Relaxed structures from a DFT study of a Si vacancy near the interface of HfO2 on Si(001)

They can include metastable forms and reference structures, such as a clean host or a free molecule. Learned potentials proposed many of the starting structures, and made any amorphous part.

A periodic cell (H4Hf39O90Si103, charge -1, net moment 1 μB), relaxed in r2SCAN:
236
Lattice="10.8885 0 0 0 10.8885 0 -0.3885 -0.5417 31.6355" pbc="T T T"
O 1.298 9.359 0.169
O 1.121 4.139 0.297
Si 7.596 8.4 0.409
Si 0.142 10.503 0.419
Si 5.313 10.73 0.457
Si 2.365 3.098 0.576
Si 5.784 4.996 0.736
Si 10.823 5.208 0.682
Si 2.375 8.263 0.745
Si 7.391 3.2 0.773
Si 1.209 1.335 1.71
Si 9.289 9.507 1.693
Si 6.467 1.373 1.89
Si 6.647 6.812 1.918
Si 3.932 4.137 1.957
Si 9.235 4.06 1.981
Si 1.123 6.758 1.988
Si 3.887 9.568 1.955
Si 7.97 0.005 3.116
Si 10.691 2.625 3.162
Si 10.594 8.171 3.19
Si 2.527 0.112 3.267
Si 2.554 5.459 3.322
Si 5.247 8.143 3.256
Si 5.152 2.704 3.356
Si 7.935 5.476 3.377
Si 9.308 1.329 4.546
Si 6.628 9.548 4.54
Si 1.118 9.555 4.509
Si 1.17 4.003 4.573
Si 9.333 6.83 4.639
Si 6.461 4.116 4.743
Si 3.907 6.811 4.672
Si 3.795 1.474 4.793
Si 5.25 -0.002 5.927
Si 10.662 -0.03 5.914
Si 7.96 2.711 5.919
Si 10.716 5.415 5.888
Si 2.49 8.198 5.885
Si 7.969 8.193 5.941
Si 2.491 2.917 6.221
Si 5.04 5.436 6.237
Si 1.303 6.664 7.223
Si 1.144 1.322 7.258
Si 6.658 1.3 7.294
Si 9.373 4.041 7.257
Si 6.634 6.805 7.268
Si 9.398 9.45 7.301
Si 3.908 9.488 7.262
Si 2.91 5.069 8.096
Si 2.547 -0.034 8.588
Si 10.718 2.674 8.633
Si 8.02 5.421 8.584
Si -0.089 8.037 8.62
Si 5.272 8.125 8.632
Si 8.031 -0.076 8.669
Si 5.333 2.629 8.702
Si 1.36 4.024 9.811
Si 3.944 6.592 9.816
Si 3.914 1.275 9.985
Si 9.392 1.313 10
Si 6.703 4.049 9.959
Si 9.409 6.705 9.982
Si 1.257 9.443 9.951
Si 6.632 9.455 10.006
Si 2.625 8.019 11.236
Si -0.09 -0.06 11.303
Si 2.569 2.651 11.326
Si 8.058 2.708 11.331
Si -0.04 5.341 11.272
Si 5.322 5.366 11.311
Si 7.992 8.04 11.322
Si 5.261 -0.081 11.361
Si 6.608 1.393 12.606
Si 9.386 9.454 12.553
Si 1.242 1.282 12.742
Si 3.968 3.992 12.672
Si 9.463 4.018 12.717
Si 1.287 6.718 12.655
Si 3.919 9.383 12.71
Si 6.66 6.675 12.752
Si 8.018 0.003 13.782
Si -0.155 8.099 13.903
Si 2.587 -0.1 14.125
Si -0.072 2.677 14.132
Si 5.295 2.662 14.104
Si 8.061 5.321 14.135
Si 2.681 5.369 14.05
Si 5.265 8.027 14.102
Si 6.714 9.546 15.125
Si 9.283 1.279 15.268
Si 9.51 6.726 15.365
Si 1.156 9.374 15.386
Si 3.992 1.248 15.527
Si 1.356 4.05 15.488
Si 6.644 3.987 15.56
Si 3.961 6.673 15.601
Si 8.157 8.303 16.403
Si 10.367 10.562 16.53
Si 2.024 7.577 16.622
Si 5.589 -0.057 16.723
Si 7.72 2.252 16.747
Si 0.374 5.827 16.685
Si 2.953 2.917 16.864
Si 5.189 5.163 17.074
O 9.217 9.449 17.183
O 6.676 1.066 17.299
O 7.037 7.616 17.324
O 4.086 3.964 17.547
H 8.412 2.798 17.943
O 10.624 0.394 17.999
H 2.207 8.015 18.026
O 5.042 9.861 17.957
O 0.003 5.397 18.203
O 2.381 2.302 18.274
O 5.763 5.727 18.511
Hf 5.999 7.979 19
Hf 9.248 10.216 19.284
Hf 1.016 1.382 19.44
O 7.727 8.979 19.399
O 1.697 10.281 19.539
O 3.932 7.875 19.571
Hf 3.704 9.986 19.696
O 10.596 2.826 19.769
O 8.104 0.883 19.87
O 4.352 1.051 19.919
Hf 10.141 4.849 19.949
O 8.607 6.144 19.85
O 5.99 3.003 20.035
Hf 3.955 3.158 20.188
O 10.123 8.739 20.305
Hf 6.846 4.947 20.43
O 2.494 4.551 20.472
O 8.525 3.767 20.637
O 5.502 9.721 20.629
O 6.533 7.114 20.719
O 10.504 0.368 20.766
Hf 6.269 0.883 20.769
O 4.829 5.055 21.04
O 2.101 1.96 21.056
Hf 3.358 6.614 21.132
Hf 8.389 7.844 21.164
Hf 9.231 2.001 21.364
O 0.358 5.276 21.537
Hf 0.877 9.58 21.474
O 1.538 7.644 21.576
O 2.973 10.065 21.631
O 7.632 9.905 21.89
O 7.337 1.932 22.176
O 4.051 2.885 22.229
Hf 1.68 3.808 22.273
O 4.445 7.66 22.327
O 9.154 6.361 22.424
O -0.208 2.821 22.547
O 6.916 4.955 22.483
O 5.258 0.481 22.643
Hf 3.21 0.87 22.738
Hf 5.707 9.123 22.757
O 3.048 5.432 22.932
O 10.208 8.746 22.86
Hf 0.178 6.768 23
Hf 5.035 4.532 23.214
O 7.422 7.966 23.236
O 1.096 -0.232 23.251
O 9.241 0.768 23.404
O 2.054 2.266 23.678
Hf 8.635 9.756 23.717
Hf 7.85 6.015 24.019
Hf 0.225 1.486 24.089
Hf 6.805 1.493 24.09
O 0.874 5.045 24.063
O 1.658 7.732 24.346
O 6.014 3.251 24.374
O 6.683 10.36 24.432
O 3.32 -0.244 24.491
O 5.743 5.994 24.516
O 9.951 6.663 24.845
O 4.978 8.597 24.76
Hf 2.631 5.989 24.956
O 3.683 4.239 25.102
O 8.555 4.429 25.223
Hf 1.673 9.581 25.273
O 0.26 2.868 25.544
O 5.141 1.352 25.602
O 8.868 9.624 25.71
O 0.743 0.41 25.795
O 8.002 1.518 25.773
Hf 10.527 4.814 25.779
O 7.666 7.059 25.839
Hf 4.795 10.285 25.902
Hf 5.689 7.262 26.101
Hf 4.38 2.993 26.434
O 3.672 6.842 26.49
O 1.425 5.668 26.557
Hf 9.428 7.783 26.578
O 0.364 8.719 26.725
O 3.063 9.506 26.791
Hf 7.808 3.29 26.86
O 5.946 4.179 26.906
O 6.235 9.203 27.058
Hf 8.019 -0.136 27.324
Hf 0.487 1.836 27.368
O 2.514 2.698 27.361
O 9.786 3.395 27.364
O 9.903 6.003 27.521
O 9.83 0.506 27.867
O 4.51 0.33 27.953
O 7.109 1.698 28.034
Hf 2.358 6.686 28.132
O 6.129 6.734 28.117
O 8.92 8.909 28.223
O 1.443 0.235 28.556
O 3.689 5.289 28.672
Hf -0.063 9.736 28.716
O 4.742 2.949 28.788
O 7.834 4.327 28.751
Hf 3.128 9.951 28.826
Hf 5.865 4.891 28.899
Hf 10.101 4.639 29.039
O 1.639 8.48 29.006
O 0.536 2.99 29.098
O 6.939 -0.452 29.203
Hf 2.509 3.634 29.179
O 1.216 5.386 29.198
O 4.348 8.416 29.222
Hf 6.334 8.479 29.197
Hf 5.652 1.167 29.303
O 7.445 7.373 30.512
O 10.217 10.279 30.526
O 4.401 -0.041 30.642
O 2.75 2.468 30.775
O 5.345 4.88 30.805
H 7.196 2.292 30.924
O 9.753 5.129 30.924
H 2.69 7.071 31.234
O 6.037 9.033 31.599

A periodic cell (H4Hf39O90Si103, charge -1, net moment 3 μB), relaxed in r2SCAN:
236
Lattice="10.8885 0 0 0 10.8885 0 -0.3885 -0.5417 31.6355" pbc="T T T"
O 1.327 9.345 0.155
O 1.196 4.147 0.262
Si 7.633 8.373 0.386
Si 0.162 10.48 0.409
Si 5.35 10.699 0.431
Si 2.409 3.072 0.546
Si 7.446 3.173 0.739
Si 5.831 4.969 0.728
Si 10.874 5.186 0.657
Si 2.388 8.218 0.698
Si 1.24 1.313 1.687
Si 9.323 9.472 1.695
Si 6.53 1.331 1.841
Si 9.307 4.023 1.932
Si 3.974 4.105 1.934
Si 6.697 6.788 1.905
Si 3.924 9.498 1.893
Si 1.141 6.743 1.979
Si 8.01 -0.025 3.114
Si 2.552 0.019 3.192
Si 10.734 2.606 3.158
Si 5.279 8.115 3.24
Si 10.626 8.148 3.211
Si 5.217 2.654 3.291
Si 2.588 5.439 3.286
Si 8.055 5.465 3.31
Si 9.356 1.3 4.544
Si 1.16 9.515 4.532
Si 6.666 9.509 4.534
Si 3.871 1.326 4.65
Si 1.198 4.013 4.555
Si 6.619 4.062 4.591
Si 3.911 6.798 4.644
Si 9.396 6.794 4.675
Si 5.288 -0.048 5.927
Si 10.703 -0.039 5.931
Si 8.009 2.687 5.914
Si 2.499 8.141 5.948
Si 2.55 2.728 5.997
Si 5.237 5.391 5.989
Si 10.796 5.413 5.967
Si 7.987 8.159 5.954
Si 1.169 1.339 7.29
Si 6.638 1.329 7.291
Si 9.384 4.049 7.269
Si 6.621 6.785 7.29
Si 3.908 9.482 7.273
Si 9.357 9.495 7.319
Si 3.831 4.131 7.413
Si 1.283 6.713 7.385
Si 2.551 -0.03 8.614
Si 5.255 2.704 8.645
Si 8.014 5.42 8.608
Si 10.737 8.102 8.649
Si 7.986 -0.035 8.683
Si 10.752 2.733 8.66
Si 5.204 8.077 8.653
Si 3.813 6.645 9.917
Si 3.89 1.319 9.998
Si 9.378 1.359 9.996
Si 1.269 4.119 9.96
Si 6.655 4.073 9.969
Si 9.362 6.749 10.011
Si 1.214 9.489 9.982
Si 6.577 9.459 9.996
Si -0.127 -0.009 11.323
Si 8.024 2.744 11.332
Si 5.262 5.398 11.321
Si 2.574 8.097 11.308
Si 7.938 8.077 11.34
Si 5.223 -0.054 11.363
Si 2.54 2.698 11.352
Si -0.133 5.397 11.361
Si 6.583 1.415 12.608
Si 9.35 9.488 12.564
Si 3.94 4.024 12.704
Si 1.242 6.766 12.704
Si 1.203 1.33 12.765
Si 9.382 4.059 12.765
Si 6.602 6.711 12.768
Si 3.873 9.454 12.753
Si 7.987 0.035 13.795
Si 10.688 8.143 13.937
Si -0.119 2.723 14.149
Si 5.27 2.687 14.115
Si 2.647 5.404 14.078
Si 5.216 8.07 14.119
Si 2.544 -0.041 14.164
Si 7.993 5.364 14.173
Si 6.68 9.58 15.136
Si 9.246 1.314 15.283
Si 9.467 6.758 15.389
Si 1.12 9.415 15.411
Si 1.317 4.085 15.509
Si 3.962 1.291 15.551
Si 6.598 4.015 15.587
Si 3.923 6.714 15.627
Si 8.119 8.336 16.416
Si 10.33 10.597 16.544
Si 1.983 7.614 16.644
Si 5.557 -0.025 16.736
Si 0.336 5.861 16.702
Si 7.685 2.284 16.766
Si 2.92 2.955 16.884
Si 5.149 5.195 17.095
O 9.179 9.484 17.195
O 6.644 1.095 17.319
O 6.994 7.646 17.33
O 4.04 4.007 17.579
O 10.59 0.423 18.014
H 8.381 2.829 17.959
H 2.159 8.046 18.05
O 5.013 9.885 17.965
O -0.021 5.42 18.221
O 2.36 2.325 18.293
O 5.74 5.752 18.527
Hf 5.975 8 19.016
Hf 9.224 10.231 19.295
Hf 0.992 1.397 19.449
O 7.71 8.988 19.407
O 1.674 10.297 19.541
O 3.909 7.892 19.576
Hf 3.68 10.002 19.697
O 10.574 2.842 19.781
O 8.082 0.898 19.881
O 4.325 1.066 19.928
O 8.579 6.156 19.851
O 5.968 3.015 20.034
Hf 10.116 4.863 19.96
Hf 3.931 3.174 20.182
O 10.108 8.75 20.305
Hf 6.825 4.962 20.433
O 2.475 4.566 20.477
O 8.501 3.78 20.644
O 5.484 9.737 20.628
O 6.513 7.132 20.736
O 10.484 0.382 20.778
Hf 6.243 0.906 20.77
O 4.811 5.067 21.044
O 2.079 1.973 21.063
Hf 3.338 6.625 21.132
Hf 8.375 7.855 21.168
Hf 9.21 2.015 21.373
O 0.344 5.285 21.542
Hf 0.858 9.59 21.474
O 1.52 7.654 21.576
O 2.952 10.076 21.633
O 7.622 9.905 21.89
O 7.314 1.948 22.181
O 4.035 2.895 22.227
Hf 1.665 3.816 22.278
O 4.422 7.674 22.329
O 9.14 6.363 22.421
O 6.9 4.956 22.487
O 5.243 0.488 22.644
O -0.226 2.833 22.556
Hf 3.197 0.879 22.737
Hf 5.697 9.126 22.752
O 3.034 5.444 22.931
O 10.191 8.75 22.858
Hf 0.164 6.775 22.999
Hf 5.016 4.539 23.212
O 7.413 7.971 23.244
O 1.078 -0.23 23.257
O 9.222 0.778 23.403
O 2.041 2.271 23.68
Hf 8.622 9.763 23.717
Hf 7.838 6.017 24.017
Hf 0.21 1.492 24.088
Hf 6.791 1.497 24.094
O 0.867 5.053 24.062
O 1.646 7.742 24.344
O 5.98 3.252 24.387
O 6.672 10.366 24.43
O 3.31 -0.236 24.491
O 5.732 5.999 24.515
O 9.942 6.667 24.842
O 4.97 8.6 24.757
Hf 2.623 6.004 24.953
O 3.669 4.252 25.093
O 8.551 4.429 25.219
Hf 1.664 9.589 25.268
O 0.257 2.874 25.542
O 5.14 1.347 25.607
O 8.859 9.626 25.709
O 0.732 0.414 25.794
O 7.998 1.523 25.77
Hf 10.524 4.818 25.774
O 7.659 7.056 25.84
Hf 4.787 10.284 25.9
Hf 5.684 7.266 26.1
Hf 4.389 3.007 26.412
O 3.671 6.842 26.491
O 1.42 5.677 26.553
Hf 9.42 7.784 26.575
O 0.353 8.726 26.723
O 3.056 9.504 26.788
Hf 7.811 3.292 26.859
O 5.953 4.19 26.898
O 6.231 9.204 27.055
Hf 8.017 -0.132 27.321
O 2.519 2.702 27.349
Hf 0.489 1.837 27.363
O 9.788 3.395 27.362
O 9.9 6.005 27.516
O 9.827 0.508 27.867
O 4.504 0.326 27.95
O 7.108 1.701 28.031
Hf 2.361 6.684 28.131
O 6.13 6.736 28.114
O 8.911 8.911 28.219
O 1.443 0.232 28.552
O 7.839 4.328 28.748
O 3.693 5.289 28.678
Hf -0.064 9.734 28.702
O 4.747 2.953 28.771
Hf 3.128 9.943 28.821
Hf 5.87 4.892 28.891
Hf 10.108 4.638 29.03
O 1.64 8.475 28.999
O 0.543 2.986 29.095
O 6.939 -0.448 29.196
Hf 2.518 3.626 29.167
O 1.219 5.379 29.185
O 4.357 8.416 29.219
Hf 6.348 8.478 29.194
Hf 5.646 1.168 29.293
O 7.482 7.352 30.489
O 10.22 10.253 30.523
O 4.417 -0.056 30.636
O 2.786 2.429 30.743
O 5.372 4.866 30.803
H 7.257 2.294 30.889
O 9.782 5.124 30.918
H 2.652 7.001 31.174
O 6.072 9.004 31.563

A periodic cell (H4Hf39O90Si103, charge -4), relaxed in r2SCAN:
236
Lattice="10.8885 0 0 0 10.8885 0 -0.3885 -0.5417 31.6355" pbc="T T T"
O 1.299 9.326 0.134
O 1.208 4.137 0.213
Si 7.596 8.326 0.385
Si 0.154 10.478 0.433
Si 5.297 10.646 0.437
Si 2.41 3.055 0.558
Si 7.404 3.149 0.731
Si 5.796 4.946 0.74
Si -0.009 5.157 0.672
Si 2.361 8.206 0.711
Si 1.238 1.3 1.709
Si 9.294 9.452 1.678
Si 6.49 1.294 1.822
Si 9.299 3.987 1.923
Si 6.668 6.758 1.919
Si 3.898 9.466 1.923
Si 3.951 4.088 1.96
Si 1.136 6.714 1.997
Si 7.985 -0.051 3.112
Si 2.562 0.026 3.228
Si 10.743 2.609 3.181
Si 10.604 8.128 3.206
Si 5.2 2.623 3.311
Si 2.573 5.422 3.33
Si 8.01 5.407 3.318
Si 5.242 8.061 3.279
Si 9.35 1.28 4.537
Si 1.146 9.504 4.525
Si 6.644 9.48 4.538
Si 1.26 3.941 4.623
Si 3.815 1.377 4.72
Si 6.533 4.074 4.651
Si 3.957 6.686 4.73
Si 9.359 6.766 4.653
Si 5.278 -0.037 5.911
Si 10.721 -0.028 5.938
Si 7.975 2.664 5.888
Si 10.771 5.377 5.919
Si 2.514 8.12 5.907
Si 7.946 8.108 5.962
Si 2.791 2.957 6.201
Si 4.971 5.088 6.226
Si 1.256 1.404 7.192
Si 9.361 4.026 7.246
Si 6.53 6.665 7.194
Si 6.591 1.353 7.31
Si 1.234 6.716 7.327
Si 3.902 9.477 7.255
Si 9.342 9.483 7.278
Si 5.111 2.846 8.423
Si 2.728 5.239 8.433
Si 2.556 -0.003 8.579
Si 7.978 -0.037 8.636
Si 10.751 2.685 8.601
Si 7.974 5.4 8.573
Si 5.249 8.072 8.597
Si 10.714 8.107 8.625
Si 3.959 1.358 9.901
Si 6.609 3.995 9.88
Si 1.255 4.077 9.921
Si 3.882 6.688 9.933
Si 1.236 9.483 9.944
Si 9.38 1.338 9.965
Si 9.357 6.712 9.974
Si 6.594 9.452 9.968
Si 5.218 -0.054 11.318
Si -0.114 -0.026 11.296
Si 2.564 2.661 11.306
Si 8.022 2.744 11.291
Si -0.13 5.366 11.342
Si 5.306 5.364 11.296
Si 2.594 8.108 11.31
Si 7.952 8.057 11.312
Si 9.346 9.488 12.541
Si 6.574 1.419 12.573
Si 1.219 1.324 12.74
Si 3.934 4.02 12.67
Si 9.385 4.043 12.75
Si 6.614 6.696 12.749
Si 1.242 6.761 12.677
Si 3.887 9.463 12.749
Si 7.978 0.042 13.764
Si 10.687 8.145 13.91
Si -0.103 2.717 14.134
Si 5.261 2.689 14.093
Si 2.65 5.401 14.058
Si 5.225 8.059 14.103
Si 2.554 -0.035 14.156
Si 8.001 5.353 14.159
Si 6.7 9.566 15.119
Si 9.261 1.296 15.26
Si 9.493 6.741 15.369
Si 1.135 9.402 15.39
Si 1.346 4.067 15.507
Si 3.977 1.285 15.556
Si 6.606 3.998 15.575
Si 3.949 6.69 15.617
Si 8.152 8.325 16.388
Si 10.352 10.585 16.52
Si 2.008 7.598 16.62
Si 5.583 -0.038 16.718
Si 7.703 2.267 16.738
Si 0.365 5.85 16.682
Si 2.958 2.955 16.886
Si 5.178 5.177 17.095
O 9.199 9.477 17.2
O 6.663 1.083 17.323
O 7.039 7.643 17.334
O 4.074 3.996 17.645
H 8.395 2.818 17.935
O 10.613 0.416 18.005
H 2.178 8.052 18.024
O 5.046 9.875 17.975
O -0.012 5.428 18.215
O 2.389 2.341 18.317
O 5.778 5.751 18.532
Hf 6.001 7.999 18.987
Hf 9.238 10.231 19.275
Hf 1.003 1.395 19.426
O 7.721 8.993 19.416
O 1.698 10.303 19.544
O 3.932 7.897 19.584
Hf 3.708 10.004 19.687
O 10.59 2.844 19.776
O 8.096 0.896 19.883
O 4.334 1.076 19.927
Hf 10.138 4.869 19.945
O 8.602 6.165 19.866
O 5.974 3.02 20.049
Hf 3.928 3.184 20.132
O 10.119 8.761 20.311
Hf 6.837 4.976 20.422
O 2.485 4.581 20.472
O 8.512 3.783 20.625
O 5.498 9.761 20.644
O 6.528 7.142 20.73
O 10.499 0.387 20.769
Hf 6.254 0.932 20.768
O 4.822 5.084 21.033
O 2.082 1.98 21.054
Hf 3.361 6.639 21.134
Hf 8.382 7.863 21.172
Hf 9.23 2.023 21.358
O 0.355 5.291 21.542
Hf 0.876 9.602 21.47
O 1.535 7.663 21.575
O 2.971 10.085 21.631
O 7.64 9.905 21.901
O 7.345 1.952 22.185
O 4.024 2.922 22.206
Hf 1.69 3.823 22.27
O 4.442 7.684 22.336
O 9.158 6.378 22.436
O -0.211 2.84 22.55
O 6.913 4.972 22.481
O 5.259 0.52 22.643
Hf 3.213 0.898 22.723
Hf 5.712 9.146 22.759
O 3.047 5.453 22.935
O 10.216 8.761 22.873
Hf 0.185 6.78 23.004
O 1.095 -0.209 23.245
Hf 5.027 4.549 23.202
O 7.422 7.974 23.25
O 9.241 0.779 23.417
O 2.057 2.284 23.678
Hf 8.638 9.765 23.726
Hf 7.855 6.018 24.028
Hf 0.227 1.507 24.088
Hf 6.816 1.504 24.102
O 0.881 5.06 24.069
O 1.672 7.747 24.339
O 5.982 3.248 24.35
O 6.683 10.374 24.418
O 3.331 -0.214 24.482
O 5.754 6.001 24.52
O 4.985 8.613 24.764
O 9.963 6.673 24.851
Hf 2.638 6.007 24.972
O 3.691 4.26 25.111
O 8.568 4.434 25.238
Hf 1.676 9.598 25.266
O 0.275 2.887 25.542
O 5.166 1.358 25.634
O 8.844 9.63 25.719
O 0.75 0.431 25.786
O 8.007 1.527 25.782
Hf 10.549 4.835 25.794
O 7.682 7.066 25.843
Hf 4.784 10.296 25.917
Hf 5.708 7.279 26.107
Hf 4.408 3.012 26.442
O 3.697 6.86 26.489
O 1.447 5.702 26.573
Hf 9.447 7.795 26.586
O 0.357 8.752 26.684
O 3.051 9.53 26.779
Hf 7.844 3.284 26.894
O 5.991 4.173 26.903
O 6.224 9.199 27.065
Hf 8.024 -0.148 27.352
Hf 0.508 1.846 27.367
O 2.539 2.7 27.361
O 9.825 3.413 27.371
O 9.92 6.021 27.53
O 9.837 0.526 27.865
O 4.522 0.307 27.971
O 7.13 1.679 28.061
O 6.144 6.727 28.115
Hf 2.454 6.718 28.177
O 8.946 8.925 28.225
O 1.456 0.246 28.547
O 3.741 5.258 28.649
Hf -0.06 9.753 28.735
O 4.778 2.929 28.768
O 7.869 4.318 28.758
Hf 5.903 4.881 28.917
Hf 3.125 9.961 28.85
O 1.612 8.495 28.986
O 0.572 2.993 29.094
Hf 10.167 4.658 29.053
O 4.246 8.298 29.116
O 6.932 -0.486 29.21
Hf 2.545 3.622 29.194
O 1.273 5.395 29.192
Hf 6.266 8.454 29.233
Hf 5.671 1.153 29.341
O 7.431 7.316 30.464
O 10.231 10.284 30.53
O 4.377 -0.155 30.579
O 2.804 2.405 30.742
H 7.156 2.277 30.849
O 5.358 4.854 30.798
O 9.81 5.131 30.916
H 2.62 7.008 31.163
O 5.999 8.934 31.506

A periodic cell (H4Hf39O90Si103, charge -4), relaxed in r2SCAN:
236
Lattice="10.8885 0 0 0 10.8885 0 -0.3885 -0.5417 31.6355" pbc="T T T"
O 1.281 9.327 0.121
O 1.2 4.16 0.21
Si 7.596 8.342 0.386
Si 0.14 10.483 0.427
Si 5.292 10.658 0.433
Si 2.394 3.068 0.551
Si 7.41 3.168 0.731
Si 5.805 4.971 0.746
Si 10.876 5.185 0.666
Si 2.341 8.208 0.703
Si 1.221 1.31 1.695
Si 9.287 9.46 1.685
Si 6.496 1.309 1.812
Si 9.296 4.014 1.918
Si 3.943 4.112 1.944
Si 6.676 6.782 1.929
Si 3.88 9.474 1.909
Si 1.117 6.735 2.008
Si 7.976 -0.035 3.113
Si 2.503 -0.011 3.212
Si 10.731 2.627 3.171
Si 10.59 8.144 3.233
Si 5.196 2.642 3.283
Si 2.565 5.431 3.325
Si 8.076 5.474 3.327
Si 5.229 8.088 3.273
Si 9.334 1.306 4.534
Si 6.635 9.496 4.539
Si 3.853 1.299 4.639
Si 1.114 4.083 4.617
Si 6.617 4.055 4.576
Si 1.169 9.448 4.58
Si 9.456 6.74 4.738
Si 3.801 6.848 4.716
Si 5.239 -0.089 5.945
Si 10.675 -0.061 5.907
Si 2.503 2.71 5.945
Si 8.023 2.716 5.924
Si 5.222 5.412 5.942
Si 7.999 8.15 5.932
Si 2.194 7.902 6.143
Si 0.167 5.674 6.179
Si 9.469 4.144 7.167
Si 3.785 9.385 7.181
Si 1.145 1.319 7.273
Si 6.617 1.33 7.252
Si 3.822 4.105 7.342
Si 6.622 6.781 7.273
Si 9.376 9.458 7.334
Si -0.008 7.971 8.43
Si 2.348 5.57 8.512
Si 2.535 -0.07 8.58
Si 7.975 -0.038 8.639
Si 5.249 2.701 8.622
Si 10.703 2.73 8.61
Si 8.051 5.42 8.568
Si 5.194 8.109 8.603
Si 6.673 4.08 9.931
Si 9.425 6.794 9.917
Si 1.162 9.429 9.901
Si 3.875 1.295 9.96
Si 9.371 1.339 9.972
Si 1.23 4.067 9.963
Si 3.871 6.692 9.955
Si 6.586 9.452 9.972
Si 5.223 -0.058 11.34
Si -0.114 -0.041 11.285
Si 8.023 2.739 11.312
Si 5.309 5.397 11.33
Si 10.731 5.403 11.336
Si 2.56 8.127 11.3
Si 7.971 8.052 11.297
Si 2.53 2.656 11.35
Si 9.336 9.495 12.54
Si 6.56 1.432 12.592
Si 3.924 4.032 12.679
Si 1.234 6.768 12.681
Si 3.864 9.468 12.75
Si 1.185 1.306 12.761
Si 9.373 4.069 12.753
Si 6.634 6.726 12.766
Si 7.972 0.048 13.766
Si 10.676 8.153 13.917
Si -0.12 2.727 14.138
Si 5.247 2.702 14.101
Si 2.634 5.416 14.06
Si 5.216 8.073 14.106
Si 2.532 -0.039 14.165
Si 7.999 5.374 14.173
Si 6.689 9.579 15.121
Si 9.244 1.307 15.264
Si 9.493 6.75 15.385
Si 1.121 9.403 15.404
Si 1.328 4.083 15.509
Si 3.965 1.286 15.554
Si 6.6 4.009 15.576
Si 3.93 6.705 15.62
Si 8.142 8.334 16.383
Si 10.336 10.594 16.517
Si 2 7.604 16.634
Si 5.573 -0.028 16.72
Si 7.688 2.275 16.742
Si 0.363 5.857 16.695
Si 2.935 2.959 16.876
Si 5.163 5.189 17.08
O 9.184 9.487 17.202
O 6.646 1.095 17.332
O 7.027 7.652 17.329
O 4.059 4.001 17.618
H 8.383 2.829 17.937
O 10.598 0.427 18.004
H 2.171 8.069 18.034
O 5.034 9.883 17.975
O -0.022 5.432 18.226
O 2.374 2.351 18.313
O 5.76 5.757 18.523
Hf 5.986 8.006 18.978
Hf 9.223 10.239 19.273
Hf 0.987 1.404 19.422
O 7.705 9.003 19.414
O 1.683 10.312 19.545
O 3.92 7.906 19.584
Hf 3.693 10.011 19.684
O 10.575 2.853 19.779
O 8.081 0.905 19.884
O 4.318 1.084 19.927
Hf 10.122 4.877 19.95
O 8.585 6.173 19.864
O 5.957 3.028 20.046
Hf 3.912 3.192 20.129
O 10.102 8.769 20.31
Hf 6.821 4.984 20.416
O 2.471 4.589 20.47
O 8.495 3.79 20.626
O 5.481 9.771 20.645
O 6.511 7.149 20.724
O 10.485 0.395 20.769
Hf 6.239 0.941 20.766
O 4.808 5.093 21.03
O 2.068 1.989 21.052
Hf 3.346 6.647 21.13
Hf 8.364 7.87 21.166
Hf 9.215 2.031 21.357
O 0.343 5.3 21.543
Hf 0.862 9.612 21.468
O 1.52 7.673 21.572
O 2.957 10.093 21.63
O 7.623 9.915 21.9
O 7.329 1.962 22.185
O 4.009 2.932 22.203
Hf 1.677 3.832 22.267
O 4.428 7.691 22.335
O 9.144 6.387 22.432
O -0.225 2.849 22.55
O 6.898 4.98 22.478
O 5.244 0.531 22.643
Hf 3.198 0.907 22.719
Hf 5.696 9.155 22.755
O 3.033 5.463 22.932
O 10.203 8.771 22.873
Hf 0.171 6.79 23.001
O 1.082 -0.2 23.245
Hf 5.012 4.559 23.198
O 7.407 7.982 23.245
O 9.227 0.788 23.415
O 2.044 2.293 23.677
Hf 8.623 9.774 23.721
Hf 7.841 6.026 24.023
Hf 0.213 1.516 24.085
Hf 6.8 1.513 24.1
O 0.869 5.071 24.068
O 1.659 7.758 24.337
O 5.96 3.255 24.353
O 6.668 10.383 24.417
O 3.319 -0.206 24.48
O 5.741 6.009 24.518
O 9.95 6.683 24.848
O 4.971 8.62 24.763
Hf 2.625 6.019 24.968
O 3.675 4.272 25.106
O 8.555 4.444 25.235
Hf 1.663 9.609 25.262
O 0.262 2.897 25.539
O 5.154 1.365 25.636
O 8.83 9.641 25.716
O 0.739 0.442 25.785
O 7.993 1.538 25.781
Hf 10.536 4.846 25.79
O 7.669 7.075 25.838
Hf 4.772 10.302 25.914
Hf 5.696 7.287 26.105
Hf 4.399 3.025 26.431
O 3.685 6.867 26.488
O 1.435 5.712 26.57
Hf 9.433 7.806 26.581
O 0.343 8.763 26.68
O 3.038 9.539 26.779
Hf 7.832 3.295 26.893
O 5.979 4.186 26.901
O 6.212 9.209 27.063
Hf 8.011 -0.137 27.348
Hf 0.497 1.857 27.364
O 2.531 2.711 27.356
O 9.813 3.424 27.369
O 9.908 6.033 27.526
O 9.824 0.537 27.862
O 4.509 0.316 27.972
O 7.116 1.692 28.059
O 6.133 6.738 28.114
Hf 2.441 6.728 28.175
O 8.93 8.936 28.22
O 1.443 0.257 28.546
O 3.731 5.273 28.657
Hf -0.074 9.763 28.731
O 4.767 2.943 28.77
O 7.857 4.329 28.756
Hf 3.11 9.969 28.848
Hf 5.892 4.893 28.916
Hf 10.157 4.671 29.049
O 1.6 8.504 28.982
O 0.562 3.004 29.091
O 4.237 8.312 29.12
O 6.919 -0.473 29.209
Hf 2.535 3.632 29.187
O 1.261 5.405 29.187
Hf 6.259 8.466 29.231
Hf 5.656 1.164 29.336
O 7.425 7.336 30.462
O 10.214 10.289 30.525
O 4.362 -0.14 30.585
O 2.793 2.419 30.739
O 5.367 4.872 30.803
H 7.166 2.299 30.852
O 9.803 5.153 30.91
H 2.607 7.005 31.163
O 5.992 8.95 31.507
